Relaxed surfaces of SiP (P63/mmc)

Miller indices refer to the conventional cell with roughly a = 3.5 Å, c = 15.4 Å. A slab's termination, or an adsorbate's site, needn't be the most stable one. Unless it was free, the lattice is the bulk crystal's, which may come from another functional.

A (0001) slab (4 P and 4 Si atoms), relaxed in r2SCAN:
8
Lattice="3.5199 0 0 -1.7599 3.0483 0 0 0 26.0999" pbc="T T F"
P 0 2.032 6.863
Si 1.76 1.016 7.861
Si 1.76 1.016 10.227
P 0 2.032 11.224
P 1.76 1.016 14.876
Si 0 2.032 15.873
Si 0 2.032 18.239
P 1.76 1.016 19.237
